Relaxed surfaces of CoBO3 (P-31c)

Miller indices refer to the conventional cell with roughly a = 4.4 Å, c = 9.3 Å. A slab's termination, or an adsorbate's site, needn't be the most stable one. Unless it was free, the lattice is the bulk crystal's, which may come from another functional.

A (10-12) slab (16 B, 16 Co and 48 O atoms), relaxed in r2SCAN:
80
Lattice="4.4309 0 0 0 12.0085 0 0 0 28.1245" pbc="T T F"
O 3.34 1.581 8.179
O 1.532 9.646 8.49
B 0.167 1.475 8.605
O 0.843 0.264 8.778
O 1.051 2.536 9.049
O 2.935 6.225 8.979
Co 0.101 10.533 9.243
B 2.2 8.794 9.284
O 3.605 8.782 9.261
Co 2.253 1.152 9.655
O 0.839 5.347 9.707
Co 4.39 7.104 9.686
B 2.234 5.413 9.786
O 2.997 11.421 10.001
Co 4.421 3.667 10.176
O 1.532 8.058 10.269
O 3.67 1.978 10.606
O 2.858 4.595 10.745
O 0.901 10.624 10.902
B 2.284 10.673 10.895
B 4.403 1.124 11.4
O 1.337 1.151 11.382
O 3.74 7.104 11.397
O 2.939 9.835 11.767
O 0.671 3.712 11.934
Co 2.215 8.07 12.053
O 3.727 0.385 12.334
B 0.008 6.29 12.264
O 1.373 6.331 12.262
Co 2.211 4.648 12.544
Co 0.006 10.656 12.606
O 3.038 2.97 12.878
B 4.407 3.005 12.906
O 0.694 8.909 12.896
Co 2.195 1.235 13.109
O 3.744 5.582 13.207
O 1.521 11.473 13.415
O 0.67 2.204 13.78
B 0 8.192 13.842
O 3.059 8.159 13.811
O 1.546 4.647 14.345
B 2.216 10.666 14.282
O 3.587 10.7 14.313
O 0.694 7.386 14.71
O 2.902 1.268 14.918
Co 0.021 5.615 15.016
B 2.239 3.846 15.219
O 3.608 3.88 15.247
O 1.522 9.95 15.228
Co 2.21 8.203 15.518
Co 0.005 2.203 15.581
O 2.919 6.465 15.791
O 0.842 0.519 15.862
B 2.208 0.56 15.861
Co 0 10.789 16.072
O 1.544 3.139 16.19
O 3.707 9.024 16.358
O 0.879 5.699 16.742
B 2.243 5.726 16.724
O 2.906 11.755 16.728
O 1.315 8.235 17.222
B 4.362 8.186 17.23
O 3.789 2.255 17.38
O 2.977 4.872 17.518
Co 2.225 3.183 17.949
O 0.683 10.801 17.855
O 3.649 7.437 18.124
B 4.412 1.437 18.338
O 1.376 1.503 18.418
Co 2.256 11.755 18.438
Co 4.394 5.698 18.47
B 0.015 10.065 18.84
Co 2.115 8.325 18.881
O 3.042 10.076 18.864
O 3.711 0.626 19.146
O 1.164 4.314 19.076
O 1.373 6.586 19.347
B 2.048 5.375 19.519
O 0.683 9.213 19.634
O 3.307 5.269 19.946

A (10-13) slab (20 B, 20 Co and 60 O atoms), relaxed in r2SCAN with the first 33 atoms held:
100
Lattice="4.4309 0 0 2.2155 14.759 0 0 0 25.6859" pbc="T T F"
O 3.588 7.488 10.729
Co 4.431 9.22 10.842
O 5.119 11.022 10.899
B 2.215 14.335 11.085
O 3.588 14.371 11.128
O 2.901 3.143 11.301
O 1.528 6.562 11.472
O 2.901 9.884 11.813
Co 2.215 11.663 11.843
O 5.961 13.441 11.873
O 0.688 2.005 12.214
O 3.746 5.424 12.385
B 2.215 8.991 12.601
O 5.273 8.955 12.558
O 3.743 12.303 12.786
Co 4.431 14.105 12.843
O 3.058 1.079 12.957
B 4.431 1.113 13.001
Co 2.215 2.787 13.043
O 1.373 4.495 13.13
B 4.431 4.461 13.086
Co 2.215 6.227 13.244
O 2.903 8.029 13.301
B 4.431 11.341 13.486
O 5.804 11.378 13.529
O 0.685 0.15 13.702
O 3.743 3.569 13.873
O 5.116 6.891 14.214
Co 4.431 8.67 14.244
O 3.746 10.448 14.274
O 5.119 13.771 14.615
O 1.53 2.431 14.786
O 3.058 5.962 14.959
O 0.482 1.323 6.997
O 3.624 4.629 7.085
Co 4.384 3.072 7.281
O 5.179 8.04 7.432
O 3.702 11.445 7.617
B 4.367 0.272 7.706
O 3.019 0.218 7.79
O 1.586 3.502 7.924
O 3.1 7.061 8.02
Co 2.346 5.333 8.106
B 4.501 7.084 8.088
B 4.388 10.477 8.245
O 5.793 10.473 8.219
Co 2.177 8.767 8.328
O 2.935 14.018 8.34
Co 2.262 12.201 8.514
B 2.189 2.506 8.672
O 3.554 2.638 8.818
O 5.135 6.111 8.858
O 3.741 9.568 9.091
O 5.135 12.883 9.411
Co 4.432 14.637 9.395
O 1.502 1.656 9.472
O 2.913 5.017 9.844
O 1.527 8.414 10.003
O 3.071 11.966 10.17
B 4.452 11.992 10.182
O 3.738 0.531 10.39
Co 4.429 2.326 10.463
O 0.848 4.068 10.532
B 2.214 4.096 10.602
Co 4.443 5.788 10.624
B 2.225 7.444 10.691
B 4.432 6.001 15
O 1.511 9.319 15.217
Co 2.228 11.107 15.249
O 3.064 12.84 15.378
B 4.43 12.885 15.388
Co 2.222 14.543 15.443
B 2.238 1.492 15.471
O 3.603 1.503 15.552
Co 4.44 3.235 15.69
O 5.1 5.054 15.758
B 2.197 8.344 15.902
O 3.574 8.369 15.904
O 5.144 11.938 16.098
O 1.551 0.535 16.194
Co 2.218 5.624 16.657
O 1.518 7.453 16.686
O 2.952 3.876 16.808
O 2.944 10.78 16.994
O 0.812 2.853 17.279
O 6.056 14.237 17.27
B 2.141 2.911 17.465
Co 4.416 8.272 17.587
Co 2.243 0.196 17.845
O 3.647 6.41 17.764
Co 4.503 11.571 17.772
B 2.302 9.903 17.858
O 5.329 9.89 17.885
B 2.225 13.207 18.013
B 4.668 5.712 18.096
O 3.621 13.243 18.054
O 2.684 1.883 18.216
O 1.38 5.306 18.395
O 2.996 8.969 18.522
O 5.95 12.286 18.675

A (0001) slab (24 B, 24 Co and 72 O atoms), relaxed in r2SCAN with the first 72 atoms held:
120
Lattice="7.6746 0 0 3.8373 6.6464 0 0 0 32.548" pbc="T T F"
O 2.56 1.373 11.628
O 5.206 1.53 11.628
O 7.584 1.528 11.628
O 6.397 3.588 11.628
O 3.746 3.743 11.628
O 9.043 3.746 11.628
O 10.234 5.804 11.628
O 5.206 5.961 11.628
O 7.584 5.959 11.628
B 2.558 0 11.684
B 6.395 2.215 11.684
B 2.558 4.431 11.684
Co 0 0 12.765
Co 3.837 2.215 12.765
Co 7.675 4.431 12.765
B 5.116 0 13.845
B 1.279 2.215 13.845
B 5.116 4.431 13.845
O 3.928 0.688 13.901
O 6.306 0.685 13.901
O 1.278 0.843 13.901
O 2.469 2.901 13.901
O 7.765 2.903 13.901
O 5.115 3.058 13.901
O 3.928 5.119 13.901
O 6.306 5.116 13.901
O 8.952 5.273 13.901
Co 2.558 0 15.074
Co 6.395 2.215 15.074
Co 2.558 4.431 15.074
O 5.115 1.373 16.246
O 2.469 1.53 16.246
O 7.765 1.528 16.246
O 8.952 3.588 16.246
O 3.928 3.743 16.246
O 6.306 3.746 16.246
O 5.115 5.804 16.246
O 7.765 5.959 16.246
O 10.143 5.961 16.246
B 5.116 0 16.302
B 1.279 2.215 16.302
B 5.116 4.431 16.302
Co 0 0 17.383
Co 3.837 2.215 17.383
Co 7.675 4.431 17.383
B 2.558 0 18.463
O 1.368 0.685 18.519
O 3.746 0.688 18.519
O 6.397 0.843 18.519
B 6.395 2.215 18.463
O 5.206 2.901 18.519
O 7.584 2.903 18.519
O 2.56 3.058 18.519
B 2.558 4.431 18.463
O 3.746 5.119 18.519
O 9.043 5.116 18.519
O 6.397 5.273 18.519
Co 5.116 0 19.692
Co 1.279 2.215 19.692
Co 5.116 4.431 19.692
B 2.558 0 20.92
O 2.56 1.373 20.864
O 5.206 1.53 20.864
O 7.584 1.528 20.864
B 6.395 2.215 20.92
O 6.397 3.588 20.864
O 3.746 3.743 20.864
O 9.043 3.746 20.864
B 2.558 4.431 20.92
O 10.234 5.804 20.864
O 5.206 5.961 20.864
O 7.584 5.959 20.864
B 5.116 0 6.92
O 4.526 1.232 6.883
O 8.182 5.52 6.883
O 10.315 6.541 6.883
B 5.116 4.431 7.101
O 3.943 3.712 7.155
O 6.326 3.774 7.155
O 5.08 5.807 7.155
Co 3.92 2.241 8.184
Co 7.612 4.49 8.184
Co 3.818 6.563 8.184
B 2.564 0.005 9.206
O 1.386 0.702 9.225
B 6.397 2.208 9.206
O 7.59 2.88 9.225
O 2.536 3.065 9.225
B 10.226 4.433 9.206
O 3.753 0.67 9.279
O 6.379 0.846 9.279
O 5.202 2.892 9.347
O 3.741 5.126 9.347
O 9.055 5.131 9.279
O 6.406 5.274 9.347
Co 5.116 0 10.444
Co 1.279 2.215 10.425
Co 5.116 4.431 10.476
Co 3.856 2.21 21.982
Co 7.67 4.45 21.982
Co 11.497 6.633 21.982
B 1.279 2.215 23.028
O 1.208 0.858 23.09
O 2.491 2.833 23.09
O 7.814 2.956 23.09
B 5.116 0 23.186
O 6.321 0.64 23.218
O 3.96 0.723 23.218
O 5.084 3.058 23.219
B 5.116 4.431 23.178
O 3.944 5.145 23.219
O 6.321 5.089 23.219
O 8.906 5.283 23.218
Co 2.466 0.081 24.168
Co 6.512 2.254 24.168
Co 2.533 4.311 24.168
O 2.005 1.043 25.581
B 1.279 2.215 25.614
O 7.575 2.172 25.581
O 9.606 3.431 25.581

A (11-20) slab (20 B, 20 Co and 60 O atoms), relaxed in r2SCAN:
100
Lattice="7.6746 0 0 0 9.2361 0 0 0 25.6278" pbc="T T F"
O 6.428 0.867 7.645
O 4.181 1.559 7.603
O 1.247 5.485 7.645
O 3.494 6.177 7.603
O 1.843 0.562 7.83
O 5.831 5.18 7.83
B 5.282 1.163 8.289
B 2.393 5.781 8.289
Co 2.769 2.201 8.459
B 5.263 4.085 8.537
Co 7.636 4.554 8.493
Co 4.906 6.819 8.459
B 2.412 8.703 8.537
Co 0.039 9.172 8.493
O 3.948 3.777 8.882
O 3.727 8.395 8.882
O 6.318 3.343 9.035
O 1.356 7.961 9.035
O 1.296 3.41 9.206
O 6.378 8.029 9.206
O 5.173 1.151 9.731
O 2.502 5.769 9.731
O 0.133 1.098 9.927
O 7.541 5.716 9.927
O 2.545 1.209 10.024
O 5.13 5.827 10.024
Co 3.891 0.051 10.582
B 1.307 1.095 10.642
Co 6.387 2.279 10.59
B 1.28 3.525 10.572
Co 3.784 4.669 10.582
B 6.368 5.713 10.642
Co 1.288 6.897 10.59
B 6.394 8.143 10.572
O 0.095 3.484 11.271
O 2.47 3.486 11.266
O 5.204 8.104 11.266
O 7.58 8.102 11.271
O 5.112 3.494 11.393
O 2.563 8.112 11.393
O 1.282 1.146 12
O 6.393 5.764 12
O 3.954 1.136 12.155
O 6.309 1.138 12.157
O 1.366 5.756 12.157
O 3.721 5.754 12.155
Co 0 0 12.814
Co 2.578 2.309 12.814
B 5.13 3.538 12.77
Co 0 4.618 12.814
Co 5.097 6.927 12.814
B 2.544 8.156 12.77
B 5.13 1.08 12.858
B 2.544 5.698 12.858
O 3.954 3.482 13.473
O 6.309 3.48 13.471
O 1.366 8.098 13.471
O 3.721 8.1 13.473
O 1.282 3.472 13.628
O 6.393 8.09 13.628
O 5.112 1.124 14.235
O 2.563 5.742 14.235
O 0.095 1.134 14.357
O 2.47 1.132 14.362
O 5.204 5.75 14.362
O 7.58 5.752 14.357
Co 6.387 2.339 15.037
B 1.307 3.523 14.986
Co 3.891 4.567 15.046
Co 1.288 6.957 15.037
B 6.368 8.141 14.986
Co 3.784 9.185 15.046
B 1.28 1.093 15.056
B 6.394 5.711 15.056
O 2.545 3.409 15.603
O 5.13 8.027 15.603
O 0.133 3.52 15.701
O 7.541 8.138 15.701
O 5.173 3.467 15.897
O 2.502 8.085 15.897
O 1.296 1.208 16.422
O 6.378 5.826 16.422
O 6.318 1.275 16.593
O 1.356 5.893 16.593
O 3.948 0.841 16.745
O 3.727 5.459 16.745
Co 7.636 0.064 17.134
B 5.263 0.533 17.09
Co 0.039 4.682 17.134
B 2.412 5.151 17.09
Co 2.769 2.417 17.169
Co 4.906 7.035 17.169
B 5.282 3.455 17.339
B 2.393 8.073 17.339
O 1.843 4.056 17.798
O 5.831 8.674 17.798
O 4.181 3.059 18.024
O 6.428 3.751 17.983
O 3.494 7.677 18.024
O 1.247 8.369 17.983

A (10-10) slab (12 B, 12 Co and 36 O atoms), relaxed in r2SCAN:
60
Lattice="4.4309 0 0 0 9.2361 0 0 0 26.811" pbc="T T F"
O 3.654 1.157 7.154
O 0.777 3.461 7.154
Co 2.215 2.309 7.316
O 1.332 1.03 8.268
B 4.347 1.072 8.29
B 0.084 3.546 8.29
O 3.099 3.588 8.268
O 3.701 1.214 9.512
O 0.73 3.404 9.512
O 3.757 5.583 9.625
O 0.674 8.271 9.625
Co 2.154 0.093 9.658
Co 2.277 4.525 9.658
B 4.42 5.67 10.79
O 1.386 5.773 10.77
O 3.045 8.081 10.77
B 0.011 8.184 10.79
Co 0 2.309 10.869
O 1.519 1.17 10.986
O 2.912 3.448 10.986
O 3.758 5.755 12.01
O 0.673 8.099 12.01
O 3.584 1.126 12.146
O 0.847 3.492 12.146
Co 2.215 6.927 12.071
B 2.221 1.081 12.178
B 2.21 3.537 12.178
Co 0 0 13.405
O 1.526 1.138 13.352
O 2.905 3.48 13.352
Co 0 4.618 13.405
O 1.526 5.756 13.459
O 2.905 8.099 13.459
B 2.221 5.699 14.633
B 2.21 8.155 14.633
Co 2.215 2.309 14.74
O 3.584 5.744 14.665
O 0.847 8.11 14.665
O 3.758 1.137 14.801
O 0.673 3.481 14.801
O 1.519 5.788 15.825
O 2.912 8.066 15.825
Co 0 6.927 15.942
B 4.42 1.052 16.021
O 1.386 1.155 16.041
O 3.045 3.463 16.041
B 0.011 3.566 16.021
O 3.757 0.965 17.186
O 0.674 3.653 17.186
Co 2.154 4.711 17.153
Co 2.277 9.143 17.153
O 3.701 5.832 17.299
O 0.73 8.022 17.299
O 1.332 5.648 18.543
B 4.347 5.69 18.521
B 0.084 8.164 18.521
O 3.099 8.206 18.543
Co 2.215 6.927 19.495
O 3.654 5.775 19.657
O 0.777 8.079 19.657
